Relaxed crystal structures

Sc3Ag (Imma), relaxed in r2SCAN:
{"group": "Imma", "cell": {"a": 6.325, "b": 8.824, "c": 6.384}, "sites": [["Sc", "4e", 0, 0.25, 0.0884], ["Sc", "8g", 0.25, 0.5481, 0.25], ["Ag", "4e", 0, 0.25, 0.5041]]}

SrAg2Al5 (Immm), relaxed in r2SCAN:
{"group": "Immm", "cell": {"a": 4.169, "b": 7.502, "c": 10.145}, "sites": [["Sr", "2a", 0, 0, 0], ["Ag", "4j", 0.5, 0, 0.2496], ["Al", "2d", 0.5, 0, 0.5], ["Al", "8l", 0, 0.184, 0.3573]]}

Hf2AgCd (P4mm), relaxed in r2SCAN:
{"group": "P4mm", "cell": {"a": 3.191, "c": 8.026}, "sites": [["Hf", "1a", 0, 0, 0], ["Hf", "1b", 0.5, 0.5, 0.2565], ["Ag", "1a", 0, 0, 0.4983], ["Cd", "1b", 0.5, 0.5, 0.7243]]}

Ag3Cd (P4/mmm), relaxed in r2SCAN:
{"group": "P4/mmm", "cell": {"a": 3.019, "c": 7.907}, "sites": [["Cd", "1a", 0, 0, 0], ["Ag", "2h", 0.5, 0.5, 0.2558], ["Ag", "1b", 0, 0, 0.5]]}
